Relaxed structures from a DFT study of ZnEt2 adsorbed on bare α-Al2O3(0001)

They can include metastable forms and reference structures, such as a clean host or a free molecule. Learned potentials proposed many of the starting structures, and made any amorphous part.

A slab (Al56C4H10O84Zn), relaxed in r2SCAN+rVV10 with the first 35 atoms held:
155
Lattice="12.5758 0 0 -6.2879 10.891 0 0 0 31" pbc="T T F"
Al 0.001 0 5
Al 8.085 1.556 5
Al 3.594 3.112 5
Al -0.897 4.668 5
Al 7.187 6.224 5
Al 2.696 7.78 5
Al -1.796 9.335 5
O 11.002 0.59 5.137
O 1.299 1.069 5.137
O 3.871 1.453 5.137
O 6.511 2.146 5.137
O 9.383 2.625 5.137
O -0.621 3.009 5.137
O 2.019 3.702 5.137
O 4.892 4.181 5.137
O 7.464 4.565 5.137
O -2.472 5.258 5.137
O 0.401 5.737 5.137
O 2.972 6.121 5.137
O 5.612 6.814 5.137
O -4.091 7.293 5.137
O -1.519 7.677 5.137
O 1.121 8.369 5.137
O 3.994 8.848 5.137
O 6.565 9.233 5.137
O -3.37 9.925 5.137
O -0.498 10.404 5.137
O 2.074 10.789 5.137
Al 5.391 1.038 6.002
Al 0.899 2.594 6.002
Al 8.984 4.149 6.002
Al 4.492 5.705 6.002
Al 0.001 7.261 6.002
Al -4.49 8.817 6.002
Al 3.594 10.373 6.002
Al 2.696 0.519 6.279
Al 10.781 2.076 6.286
Al 6.29 3.63 6.282
Al 1.795 5.186 6.284
Al -2.693 6.74 6.285
Al 5.39 8.299 6.284
Al 0.899 9.855 6.285
O 4.277 0.057 7.278
O 6.795 0.559 7.284
O 9.593 0.934 7.289
O -0.219 1.62 7.28
O 2.295 2.117 7.266
O 5.107 2.493 7.27
O 7.873 3.178 7.28
O 10.38 3.675 7.279
O 0.609 4.049 7.281
O 3.381 4.736 7.272
O 5.895 5.232 7.281
O 8.695 5.605 7.285
O -1.112 6.283 7.287
O 1.404 6.784 7.288
O 4.203 7.16 7.287
O 6.971 7.84 7.286
O -3.087 8.337 7.282
O -0.282 8.707 7.279
O 2.481 9.397 7.288
O 4.998 9.894 7.288
O -4.78 10.262 7.278
Al 3.588 3.111 8.138
Al 0.003 0.007 8.173
Al 8.083 1.564 8.183
Al -0.902 4.662 8.184
Al 7.186 6.219 8.182
Al 2.695 7.781 8.185
Al -1.784 9.331 8.169
Al 5.399 1.038 8.599
Al 0.892 2.605 8.607
Al 8.987 4.149 8.583
Al 4.49 5.709 8.578
Al 0.004 7.252 8.586
Al -4.493 8.808 8.566
Al 3.591 10.378 8.586
O 1.116 0.96 9.445
O 3.865 1.671 9.421
O 2.211 3.601 9.449
O 8.37 0.104 9.495
O 11.177 0.475 9.485
O 6.699 2.04 9.461
O 9.2 2.541 9.494
O -0.626 3.227 9.462
O 4.717 4.094 9.464
O 7.478 4.771 9.486
O -2.305 5.143 9.489
O 0.22 5.64 9.494
O 2.99 6.323 9.494
O 5.781 6.699 9.486
O 8.3 7.207 9.488
O -1.502 7.88 9.484
O 1.288 8.253 9.494
O 3.809 8.763 9.491
O 6.601 9.436 9.508
O -3.207 9.806 9.47
O -0.689 10.297 9.467
Al 2.701 0.528 10.367
Al 10.797 2.083 10.487
Al 6.286 3.612 10.472
Al 1.789 5.154 10.496
Al -2.686 6.738 10.484
Al 5.389 8.305 10.488
Al 0.882 9.872 10.493
Al 3.607 3.123 10.681
Al 0.012 0.037 10.764
Al 8.065 1.553 10.771
Al -0.874 4.643 10.775
Al 7.183 6.219 10.768
Al 2.686 7.778 10.768
Al -1.791 9.355 10.753
O 2.447 2.024 11.538
O 4.08 0.014 11.579
O 6.923 0.465 11.636
O 9.6 1.145 11.628
O -0.373 1.554 11.606
O 5.096 2.666 11.575
O 7.674 3.08 11.638
O -2.013 3.558 11.643
O 0.637 4.201 11.633
O 3.202 4.608 11.629
O 6.059 5.105 11.625
O 8.706 5.811 11.627
O -1.292 6.181 11.628
O 1.575 6.659 11.635
O 4.211 7.371 11.632
O 6.783 7.748 11.627
O -2.914 8.243 11.614
Al -4.498 8.831 11.645
O -0.287 8.929 11.641
O 2.287 9.309 11.631
O 5.183 9.8 11.63
O -4.74 10.515 11.645
Al 8.983 4.147 11.715
Al 4.485 5.707 11.716
Al -0.001 7.263 11.725
Al 3.595 10.375 11.721
Al 5.372 1.049 12.062
Al 0.884 2.583 12.164
Zn 3.004 1.47 13.318
H -0.083 0.354 13.999
H 5.654 0.66 13.974
H 5.66 3.244 14.061
C 1.145 2.14 14.23
H 0.326 2.888 14.166
C 4.766 1.269 14.28
C 0.533 0.829 14.763
C 5.267 2.603 14.853
H 1.308 0.105 15.034
H 1.757 2.629 14.999
H 4.425 0.603 15.084
H 4.451 3.146 15.335
H 6.053 2.462 15.599
H -0.08 0.988 15.654

A slab (Al56C4H10O84Zn), relaxed in r2SCAN+rVV10 with the first 35 atoms held:
155
Lattice="12.5758 0 0 -6.2879 10.891 0 0 0 31" pbc="T T F"
Al 0.001 0 5
Al 8.085 1.556 5
Al 3.594 3.112 5
Al -0.897 4.668 5
Al 7.187 6.224 5
Al 2.696 7.78 5
Al -1.796 9.335 5
O 11.002 0.59 5.137
O 1.299 1.069 5.137
O 3.871 1.453 5.137
O 6.511 2.146 5.137
O 9.383 2.625 5.137
O -0.621 3.009 5.137
O 2.019 3.702 5.137
O 4.892 4.181 5.137
O 7.464 4.565 5.137
O -2.472 5.258 5.137
O 0.401 5.737 5.137
O 2.972 6.121 5.137
O 5.612 6.814 5.137
O -4.091 7.293 5.137
O -1.519 7.677 5.137
O 1.121 8.369 5.137
O 3.994 8.848 5.137
O 6.565 9.233 5.137
O -3.37 9.925 5.137
O -0.498 10.404 5.137
O 2.074 10.789 5.137
Al 5.391 1.038 6.002
Al 0.899 2.594 6.002
Al 8.984 4.149 6.002
Al 4.492 5.705 6.002
Al 0.001 7.261 6.002
Al -4.49 8.817 6.002
Al 3.594 10.373 6.002
Al 2.696 0.519 6.28
Al 10.781 2.076 6.286
Al 6.29 3.63 6.282
Al 1.795 5.186 6.283
Al -2.693 6.741 6.284
Al 5.39 8.299 6.284
Al 0.899 9.855 6.285
O 4.277 0.058 7.278
O 6.794 0.56 7.283
O 9.593 0.934 7.289
O -0.219 1.619 7.281
O 2.295 2.116 7.266
O 5.106 2.493 7.271
O 7.872 3.178 7.28
O 10.38 3.675 7.278
O 0.61 4.049 7.281
O 3.381 4.736 7.273
O 5.895 5.232 7.282
O 8.695 5.604 7.284
O -1.112 6.284 7.285
O 1.405 6.784 7.288
O 4.203 7.16 7.287
O 6.97 7.839 7.285
O -3.087 8.337 7.282
O -0.283 8.707 7.279
O 2.48 9.398 7.287
O 4.998 9.895 7.288
O -4.78 10.262 7.278
Al 3.587 3.11 8.138
Al 0.004 0.005 8.176
Al 8.083 1.563 8.183
Al -0.901 4.662 8.181
Al 7.187 6.22 8.182
Al 2.695 7.782 8.185
Al -1.786 9.332 8.17
Al 5.397 1.037 8.599
Al 0.892 2.602 8.608
Al 8.986 4.149 8.582
Al 4.491 5.709 8.577
Al 0.003 7.254 8.584
Al -4.493 8.809 8.569
Al 3.593 10.379 8.586
O 1.118 0.961 9.45
O 3.864 1.67 9.426
O 8.371 0.105 9.494
O 11.178 0.478 9.486
O 6.697 2.04 9.463
O 9.2 2.541 9.495
O -0.627 3.228 9.46
O 2.209 3.599 9.451
O 4.715 4.094 9.466
O 7.478 4.771 9.485
O -2.305 5.144 9.488
O 0.219 5.643 9.49
O 2.99 6.322 9.496
O 5.781 6.699 9.486
O 8.299 7.205 9.486
O -1.501 7.88 9.484
O 1.288 8.252 9.495
O 3.808 8.762 9.489
O 6.597 9.437 9.502
O -3.205 9.805 9.47
O -0.687 10.297 9.466
Al 2.7 0.523 10.384
Al 10.8 2.083 10.489
Al 6.285 3.613 10.471
Al 1.787 5.157 10.491
Al -2.687 6.739 10.483
Al 5.39 8.306 10.486
Al 0.883 9.872 10.492
Al 3.602 3.12 10.68
Al 0.014 0.037 10.768
Al 8.068 1.554 10.77
Al -0.878 4.646 10.769
Al 7.183 6.219 10.767
Al 2.687 7.78 10.768
Al -1.791 9.355 10.753
O 4.083 0.01 11.58
O 6.927 0.466 11.635
O 9.602 1.146 11.629
O -0.368 1.557 11.612
O 2.449 2.019 11.556
O 5.092 2.668 11.578
O 7.673 3.08 11.638
O -2.013 3.559 11.642
O 0.634 4.211 11.622
O 3.199 4.606 11.632
O 6.059 5.104 11.624
O 8.705 5.811 11.626
O -1.293 6.183 11.625
O 1.576 6.66 11.637
O 4.211 7.37 11.631
O 6.783 7.748 11.626
O -2.913 8.242 11.614
O -0.285 8.93 11.64
O 2.289 9.31 11.631
O 5.182 9.799 11.627
O -4.743 10.508 11.641
Al 8.983 4.147 11.712
Al 4.483 5.705 11.707
Al -0.001 7.264 11.716
Al -4.497 8.828 11.662
Al 3.597 10.376 11.727
Al 5.373 1.046 12.045
Al 0.883 2.599 12.162
Zn 3.038 1.631 13.372
H 5.564 0.551 13.933
H 5.871 3.158 14.005
H 0.127 2.474 14.145
H 1.498 4.668 14.127
C 1.232 2.506 14.24
C 4.793 1.279 14.29
C 5.511 2.529 14.822
C 1.64 3.861 14.849
H 1.349 1.698 14.976
H 4.426 0.665 15.123
H 2.697 3.874 15.124
H 4.833 3.134 15.426
H 6.365 2.269 15.452
H 1.067 4.099 15.749

A slab (Al56C4H10O84Zn), relaxed in r2SCAN+rVV10 with the first 35 atoms held:
155
Lattice="12.5758 0 0 -6.2879 10.891 0 0 0 31" pbc="T T F"
Al 0.001 0 5
Al 8.085 1.556 5
Al 3.594 3.112 5
Al -0.897 4.668 5
Al 7.187 6.224 5
Al 2.696 7.78 5
Al -1.796 9.335 5
O 11.002 0.59 5.137
O 1.299 1.069 5.137
O 3.871 1.453 5.137
O 6.511 2.146 5.137
O 9.383 2.625 5.137
O -0.621 3.009 5.137
O 2.019 3.702 5.137
O 4.892 4.181 5.137
O 7.464 4.565 5.137
O -2.472 5.258 5.137
O 0.401 5.737 5.137
O 2.972 6.121 5.137
O 5.612 6.814 5.137
O -4.091 7.293 5.137
O -1.519 7.677 5.137
O 1.121 8.369 5.137
O 3.994 8.848 5.137
O 6.565 9.233 5.137
O -3.37 9.925 5.137
O -0.498 10.404 5.137
O 2.074 10.789 5.137
Al 5.391 1.038 6.002
Al 0.899 2.594 6.002
Al 8.984 4.149 6.002
Al 4.492 5.705 6.002
Al 0.001 7.261 6.002
Al -4.49 8.817 6.002
Al 3.594 10.373 6.002
Al 2.698 0.526 6.278
Al 10.779 2.08 6.285
Al 6.288 3.629 6.286
Al 1.796 5.186 6.287
Al -2.692 6.735 6.282
Al 5.386 8.296 6.285
Al 0.903 9.854 6.283
O 4.271 0.051 7.282
O 6.795 0.559 7.282
O 9.601 0.928 7.287
O -0.221 1.627 7.272
O 2.296 2.115 7.271
O 5.105 2.487 7.274
O 7.871 3.177 7.282
O 10.375 3.681 7.273
O 0.61 4.051 7.279
O 3.38 4.733 7.278
O 5.89 5.226 7.282
O 8.686 5.616 7.294
O -1.114 6.287 7.277
O 1.406 6.785 7.283
O 4.207 7.158 7.284
O 6.972 7.84 7.294
O -3.087 8.342 7.276
O -0.276 8.708 7.271
O 2.492 9.395 7.287
O 5.018 9.886 7.304
O -4.791 10.259 7.283
Al -0.002 0.04 8.172
Al 8.091 1.56 8.182
Al 3.59 3.115 8.164
Al -0.906 4.669 8.18
Al 7.165 6.208 8.198
Al 2.701 7.773 8.185
Al -1.767 9.322 8.161
Al -4.487 8.803 8.507
Al 5.404 1.038 8.595
Al 0.888 2.621 8.615
Al 8.984 4.151 8.594
Al 4.484 5.697 8.597
Al 0.011 7.25 8.587
Al 3.599 10.365 8.597
O 1.109 0.952 9.432
O 3.869 1.671 9.427
O -0.641 3.229 9.443
O 8.371 0.1 9.486
O 11.201 0.453 9.477
O 6.693 2.033 9.47
O 9.201 2.53 9.484
O 2.211 3.587 9.462
O 4.707 4.077 9.482
O 7.47 4.779 9.489
O -2.306 5.154 9.482
O 0.215 5.643 9.476
O 2.979 6.322 9.489
O 5.779 6.69 9.484
O 8.299 7.253 9.526
O -1.503 7.884 9.46
O 1.298 8.257 9.484
O 3.825 8.749 9.497
O -3.246 9.798 9.481
O -0.69 10.29 9.456
O 6.697 9.395 9.623
Al 2.693 0.566 10.311
Al 10.807 2.086 10.492
Al 6.268 3.605 10.483
Al 1.78 5.152 10.496
Al -2.68 6.73 10.505
Al 5.375 8.274 10.539
Al 0.894 9.859 10.483
Al -1.782 9.321 10.737
Al 0.008 0.058 10.806
Al 8.077 1.551 10.763
Al 3.567 3.1 10.755
Al -0.879 4.644 10.764
Al 7.163 6.197 10.803
Al 2.685 7.769 10.766
Al -4.532 8.801 11.205
O 4.105 0.009 11.511
O 6.939 0.45 11.635
O 9.606 1.138 11.621
O -0.365 1.578 11.588
O 2.412 1.975 11.595
O 5.085 2.658 11.616
O 7.672 3.071 11.633
O -2.02 3.56 11.632
O 0.63 4.215 11.588
O 3.185 4.613 11.638
O 6.04 5.085 11.642
O 8.704 5.793 11.626
O -1.292 6.184 11.629
O 1.573 6.663 11.636
O 6.776 7.729 11.629
O -2.941 8.252 11.569
O -0.282 8.916 11.631
O 2.294 9.305 11.628
O 5.178 9.801 11.64
O 4.195 7.349 11.653
O -4.708 10.49 11.679
Al 8.979 4.136 11.773
Al 4.472 5.689 11.802
Al 0.002 7.252 11.783
Al 3.596 10.373 11.782
Al 5.391 1.036 12.014
Al 0.853 2.635 12.273
Zn 2.742 0.573 13.053
H 5.147 1.123 14.004
H -1.428 9.426 13.978
C 1.026 2.531 14.24
C 4.221 0.584 14.376
H 3.056 3.329 14.424
H 1.806 4.55 14.458
H 0.023 2.772 14.622
H 1.215 1.535 14.677
C 2.047 3.537 14.793
C -1.645 10.075 14.828
H 3.995 1.232 15.227
H -2.458 9.607 15.387
H -0.763 10.089 15.475
H 2.094 3.55 15.886

A slab (Al56C4H10O84Zn), relaxed in r2SCAN+rVV10 with the first 35 atoms held:
155
Lattice="12.5758 0 0 -6.2879 10.891 0 0 0 31" pbc="T T F"
Al 0.001 0 5
Al 8.085 1.556 5
Al 3.594 3.112 5
Al -0.897 4.668 5
Al 7.187 6.224 5
Al 2.696 7.78 5
Al -1.796 9.335 5
O 11.002 0.59 5.137
O 1.299 1.069 5.137
O 3.871 1.453 5.137
O 6.511 2.146 5.137
O 9.383 2.625 5.137
O -0.621 3.009 5.137
O 2.019 3.702 5.137
O 4.892 4.181 5.137
O 7.464 4.565 5.137
O -2.472 5.258 5.137
O 0.401 5.737 5.137
O 2.972 6.121 5.137
O 5.612 6.814 5.137
O -4.091 7.293 5.137
O -1.519 7.677 5.137
O 1.121 8.369 5.137
O 3.994 8.848 5.137
O 6.565 9.233 5.137
O -3.37 9.925 5.137
O -0.498 10.404 5.137
O 2.074 10.789 5.137
Al 5.391 1.038 6.002
Al 0.899 2.594 6.002
Al 8.984 4.149 6.002
Al 4.492 5.705 6.002
Al 0.001 7.261 6.002
Al -4.49 8.817 6.002
Al 3.594 10.373 6.002
Al 2.697 0.52 6.285
Al 10.78 2.066 6.279
Al 6.284 3.631 6.285
Al 1.802 5.187 6.283
Al -2.693 6.749 6.283
Al 5.388 8.3 6.285
Al 0.899 9.853 6.287
O 4.276 0.063 7.286
O 6.785 0.555 7.281
O 9.584 0.947 7.287
O -0.21 1.625 7.269
O 2.306 2.118 7.282
O 5.104 2.489 7.283
O 7.873 3.17 7.285
O 10.385 3.683 7.281
O 0.623 4.048 7.273
O 3.389 4.728 7.279
O 5.915 5.223 7.3
O 8.69 5.601 7.289
O -1.128 6.275 7.298
O 1.396 6.78 7.284
O 4.208 7.146 7.276
O 6.971 7.847 7.276
O -3.089 8.34 7.282
O -0.296 8.707 7.284
O 2.474 9.4 7.283
O 4.993 9.898 7.27
O -4.775 10.27 7.274
Al 0.002 0.002 8.158
Al 8.059 1.537 8.192
Al 3.6 3.116 8.182
Al -0.867 4.657 8.168
Al 7.186 6.257 8.193
Al 2.698 7.773 8.178
Al -1.8 9.337 8.184
Al 8.978 4.149 8.494
Al 5.381 1.034 8.597
Al 0.923 2.587 8.595
Al 4.497 5.701 8.594
Al -0.006 7.268 8.594
Al -4.493 8.83 8.591
Al 3.587 10.358 8.615
O 11.187 0.5 9.419
O -0.612 3.232 9.435
O 3.806 8.72 9.435
O 8.383 0.143 9.493
O 1.109 0.969 9.469
O 3.87 1.662 9.489
O 6.679 2.021 9.482
O 9.208 2.575 9.503
O 2.202 3.597 9.473
O 4.716 4.081 9.488
O 0.192 5.633 9.478
O 2.982 6.316 9.48
O 5.801 6.689 9.485
O 8.29 7.21 9.473
O -1.521 7.881 9.491
O 1.286 8.257 9.477
O 6.569 9.446 9.46
O -3.2 9.821 9.483
O -0.679 10.311 9.492
O 7.55 4.723 9.55
O -2.376 5.096 9.561
Al 10.811 2.056 10.323
Al 2.672 0.529 10.484
Al 6.277 3.6 10.518
Al 1.802 5.184 10.479
Al -2.714 6.781 10.524
Al 5.36 8.336 10.483
Al 0.929 9.856 10.506
Al 6.255 10.879 10.735
Al 8.11 1.521 10.818
Al 3.578 3.109 10.766
Al -0.88 4.666 10.773
Al 7.169 6.262 10.804
Al 2.699 7.811 10.761
Al -1.795 9.353 10.765
Al 8.949 4.195 11.145
O 5.104 9.815 11.543
O -0.397 1.564 11.57
O 2.45 2.013 11.643
O 5.098 2.688 11.643
O 7.716 3.078 11.593
O 10.518 3.529 11.572
O 0.618 4.23 11.629
O 3.185 4.632 11.636
O 6.053 5.117 11.622
O 8.702 5.829 11.608
O -1.289 6.195 11.627
O 1.574 6.673 11.613
O 4.211 7.367 11.627
O 6.769 7.785 11.639
O -2.93 8.262 11.644
O -0.28 8.927 11.636
O 2.324 9.336 11.586
O -4.8 10.498 11.632
O -2.211 10.871 11.632
O 6.966 0.445 11.662
O 9.67 1.117 11.695
Al 5.388 1.032 11.788
Al 4.48 5.708 11.773
Al 0.005 7.271 11.782
Al -4.508 8.846 11.817
Al 0.906 2.6 12.001
Al 3.598 10.29 12.302
Zn 10.731 2.113 13.069
H 0.498 2.424 14.035
H -0.505 3.848 14.301
H 5.352 8.776 14.253
C 3.801 10.308 14.272
H 5.987 10.404 14.336
C -0.527 2.757 14.385
H 3.011 9.66 14.676
C 5.174 9.761 14.695
H 9.909 0.381 14.774
H 5.285 9.665 15.78
C -0.598 2.336 15.851
H -0.582 1.253 15.965
H -1.534 2.693 16.286
H 0.22 2.752 16.447

A slab (Al56C4H10O84Zn), relaxed in r2SCAN+rVV10 with the first 35 atoms held:
155
Lattice="12.5758 0 0 -6.2879 10.891 0 0 0 31" pbc="T T F"
Al 0.001 0 5
Al 8.085 1.556 5
Al 3.594 3.112 5
Al -0.897 4.668 5
Al 7.187 6.224 5
Al 2.696 7.78 5
Al -1.796 9.335 5
O 11.002 0.59 5.137
O 1.299 1.069 5.137
O 3.871 1.453 5.137
O 6.511 2.146 5.137
O 9.383 2.625 5.137
O -0.621 3.009 5.137
O 2.019 3.702 5.137
O 4.892 4.181 5.137
O 7.464 4.565 5.137
O -2.472 5.258 5.137
O 0.401 5.737 5.137
O 2.972 6.121 5.137
O 5.612 6.814 5.137
O -4.091 7.293 5.137
O -1.519 7.677 5.137
O 1.121 8.369 5.137
O 3.994 8.848 5.137
O 6.565 9.233 5.137
O -3.37 9.925 5.137
O -0.498 10.404 5.137
O 2.074 10.789 5.137
Al 5.391 1.038 6.002
Al 0.899 2.594 6.002
Al 8.984 4.149 6.002
Al 4.492 5.705 6.002
Al 0.001 7.261 6.002
Al -4.49 8.817 6.002
Al 3.594 10.373 6.002
Al 2.699 0.527 6.279
Al 10.779 2.08 6.284
Al 6.288 3.629 6.286
Al 1.796 5.185 6.287
Al -2.692 6.736 6.283
Al 5.386 8.296 6.284
Al 0.903 9.854 6.284
O 4.27 0.05 7.289
O 6.793 0.557 7.282
O 9.601 0.929 7.282
O -0.22 1.626 7.271
O 2.298 2.114 7.273
O 5.102 2.485 7.279
O 7.871 3.179 7.281
O 10.375 3.683 7.272
O 0.611 4.05 7.279
O 3.379 4.731 7.279
O 5.889 5.224 7.28
O 8.685 5.62 7.297
O -1.115 6.289 7.277
O 1.405 6.786 7.282
O 4.207 7.156 7.282
O 6.974 7.838 7.291
O -3.086 8.345 7.281
O -0.277 8.711 7.275
O 2.492 9.394 7.284
O 5.018 9.886 7.3
O -4.788 10.26 7.281
Al -0.001 0.038 8.17
Al 8.091 1.56 8.175
Al 3.588 3.114 8.175
Al -0.904 4.67 8.179
Al 7.16 6.208 8.196
Al 2.702 7.772 8.183
Al -1.766 9.323 8.173
Al -4.487 8.811 8.496
Al 5.399 1.04 8.597
Al 0.888 2.618 8.617
Al 8.986 4.154 8.594
Al 4.481 5.692 8.597
Al 0.01 7.251 8.588
Al 3.601 10.364 8.593
O 1.109 0.952 9.431
O 3.866 1.662 9.446
O -0.643 3.229 9.438
O 8.376 0.1 9.474
O 11.2 0.454 9.472
O 6.695 2.036 9.464
O 9.204 2.532 9.48
O 2.212 3.578 9.468
O 4.704 4.074 9.483
O 7.472 4.785 9.488
O -2.306 5.159 9.482
O 0.216 5.644 9.471
O 2.978 6.32 9.488
O 5.779 6.685 9.479
O 8.301 7.274 9.54
O -1.498 7.89 9.469
O 1.296 8.259 9.484
O 3.823 8.746 9.491
O -3.249 9.799 9.502
O -0.699 10.298 9.475
O 6.685 9.393 9.598
Al 2.683 0.57 10.342
Al 10.815 2.087 10.492
Al 6.265 3.604 10.479
Al 1.78 5.148 10.494
Al -2.672 6.732 10.513
Al 5.373 8.271 10.534
Al 0.902 9.859 10.477
Al 8.09 1.556 10.747
Al -0.002 0.055 10.793
Al 3.556 3.084 10.778
Al -0.875 4.645 10.762
Al 7.16 6.191 10.807
Al 2.686 7.766 10.764
Al -1.782 9.332 10.765
Al -4.525 8.772 11.142
O 4.099 0.013 11.586
O 6.967 0.447 11.607
O 9.612 1.139 11.615
O -0.359 1.573 11.587
O 2.407 1.957 11.637
O 5.091 2.652 11.614
O 7.675 3.07 11.628
O -2.018 3.561 11.63
O 0.632 4.213 11.574
O 3.184 4.608 11.642
O 6.039 5.081 11.644
O 8.704 5.792 11.625
O -1.287 6.184 11.631
O 1.573 6.662 11.634
O 4.195 7.345 11.649
O 6.773 7.73 11.618
O -2.938 8.25 11.578
O -0.276 8.923 11.648
O 2.299 9.302 11.626
O 5.175 9.797 11.63
O -4.725 10.458 11.635
Al 8.982 4.135 11.772
Al 4.47 5.685 11.8
Al 0.004 7.255 11.785
Al 3.596 10.374 11.78
Al 5.428 1.033 12.003
Al 0.846 2.642 12.293
Zn 2.609 0.38 13.091
H -0.709 10.765 13.756
H 5.239 1.689 13.925
C 0.912 2.676 14.261
C 5.133 0.675 14.373
H 1.891 4.619 14.365
H 3.006 3.277 14.478
H -0.073 3.061 14.565
C 3.672 0.372 14.722
H 0.981 1.701 14.762
C 2.009 3.615 14.783
H 5.813 0.735 15.229
H -2.666 10.285 15.205
H 3.304 1.106 15.439
H 2.017 3.708 15.874

A slab (Al56C4H10O84Zn), relaxed in r2SCAN+rVV10 with the first 35 atoms held:
155
Lattice="12.5758 0 0 -6.2879 10.891 0 0 0 31" pbc="T T F"
Al 0.001 0 5
Al 8.085 1.556 5
Al 3.594 3.112 5
Al -0.897 4.668 5
Al 7.187 6.224 5
Al 2.696 7.78 5
Al -1.796 9.335 5
O 11.002 0.59 5.137
O 1.299 1.069 5.137
O 3.871 1.453 5.137
O 6.511 2.146 5.137
O 9.383 2.625 5.137
O -0.621 3.009 5.137
O 2.019 3.702 5.137
O 4.892 4.181 5.137
O 7.464 4.565 5.137
O -2.472 5.258 5.137
O 0.401 5.737 5.137
O 2.972 6.121 5.137
O 5.612 6.814 5.137
O -4.091 7.293 5.137
O -1.519 7.677 5.137
O 1.121 8.369 5.137
O 3.994 8.848 5.137
O 6.565 9.233 5.137
O -3.37 9.925 5.137
O -0.498 10.404 5.137
O 2.074 10.789 5.137
Al 5.391 1.038 6.002
Al 0.899 2.594 6.002
Al 8.984 4.149 6.002
Al 4.492 5.705 6.002
Al 0.001 7.261 6.002
Al -4.49 8.817 6.002
Al 3.594 10.373 6.002
Al 2.687 0.523 6.279
Al 10.784 2.076 6.286
Al 6.292 3.635 6.285
Al 1.796 5.188 6.287
Al -2.696 6.738 6.283
Al 5.391 8.298 6.285
Al 0.904 9.85 6.282
O 4.286 0.057 7.282
O 6.794 0.566 7.289
O 9.6 0.932 7.277
O -0.21 1.618 7.274
O 2.317 2.117 7.288
O 5.097 2.489 7.285
O 7.855 3.157 7.3
O 10.374 3.674 7.275
O 0.617 4.05 7.282
O 3.377 4.739 7.279
O 5.893 5.226 7.28
O 8.688 5.593 7.277
O -1.114 6.294 7.281
O 1.401 6.796 7.283
O 4.205 7.159 7.284
O 6.97 7.838 7.282
O -3.093 8.331 7.274
O -0.289 8.734 7.298
O 2.481 9.399 7.282
O 4.997 9.893 7.278
O -4.775 10.263 7.272
Al 8.115 1.54 8.194
Al 3.589 3.144 8.191
Al -0.903 4.669 8.176
Al 7.187 6.217 8.178
Al 2.7 7.784 8.184
Al -1.821 9.316 8.168
Al -6.285 10.889 8.167
Al 5.39 1.043 8.492
Al 0.89 2.604 8.618
Al 8.978 4.146 8.593
Al 4.493 5.714 8.594
Al 0.01 7.266 8.592
Al -4.506 8.801 8.598
Al 3.609 10.37 8.592
O 1.131 0.952 9.432
O -0.638 3.235 9.434
O -3.182 9.811 9.44
O 8.389 0.108 9.474
O 11.187 0.477 9.469
O 3.916 1.627 9.508
O 9.181 2.523 9.486
O 2.223 3.564 9.487
O 4.699 4.097 9.479
O 7.465 4.765 9.487
O -2.309 5.152 9.478
O 0.218 5.654 9.471
O 2.982 6.328 9.488
O 5.791 6.706 9.481
O 8.303 7.182 9.465
O -1.504 7.913 9.475
O 1.299 8.272 9.49
O 3.821 8.755 9.485
O 6.581 9.45 9.479
O 6.602 1.992 9.551
O -0.687 10.407 9.566
Al 2.663 0.502 10.343
Al 10.833 2.081 10.487
Al 6.267 3.655 10.519
Al 1.783 5.163 10.499
Al -2.701 6.743 10.473
Al 5.412 8.311 10.482
Al 0.942 9.854 10.527
Al 0.021 0.033 10.756
Al 8.131 1.553 10.806
Al 3.551 3.114 10.813
Al -0.875 4.653 10.755
Al 7.191 6.234 10.758
Al 2.71 7.773 10.764
Al -1.81 9.323 10.773
Al 5.451 1.047 11.129
O 4.092 0.023 11.583
O 6.986 0.443 11.608
O 9.649 1.138 11.642
O -0.336 1.565 11.553
O 5.094 2.669 11.593
O 7.695 3.092 11.622
O -2.011 3.564 11.626
O 0.636 4.22 11.569
O 6.067 5.132 11.64
O 8.706 5.819 11.636
O -1.298 6.196 11.61
O 1.584 6.674 11.632
O 4.231 7.372 11.631
O 6.798 7.753 11.625
O -2.942 8.242 11.613
O -0.281 8.912 11.626
O 2.335 9.301 11.643
O 5.211 9.797 11.644
O -4.72 10.453 11.616
O 2.416 1.976 11.69
O 3.191 4.641 11.657
Al 8.993 4.159 11.769
Al 4.489 5.712 11.785
Al 0.007 7.252 11.774
Al 3.632 10.373 11.811
Al -4.504 8.79 12.019
Al 0.817 2.651 12.307
Zn 2.847 0.636 13.09
H -3.701 8.455 13.852
H -5.344 9.311 13.9
H 11.226 1.782 14.291
C 0.668 2.598 14.275
C -4.369 9.15 14.402
H -0.113 0.558 14.459
H 0.342 3.605 14.57
C -3.65 10.469 14.714
C -0.379 1.579 14.752
H 1.61 2.451 14.817
H -2.678 10.247 15.159
H -4.643 8.556 15.279
H 2.06 0.131 15.455
H -0.521 1.578 15.838

The free adsorbate (C4H10Zn), relaxed in r2SCAN+rVV10:
15
C4H10Zn
Zn 0 0.012 -0.289
C -2.731 -0.893 0.211
C -1.906 0.312 -0.259
H -3.804 -0.678 0.212
H -2.581 -1.763 -0.431
H -2.465 -1.196 1.226
H -2.109 1.176 0.383
H -2.224 0.613 -1.263
C 2.73 0.869 0.282
C 1.907 -0.286 -0.302
H 2.467 1.07 1.323
H 3.804 0.658 0.259
H 2.576 1.798 -0.27
H 2.219 -0.484 -1.333
H 2.115 -1.209 0.25
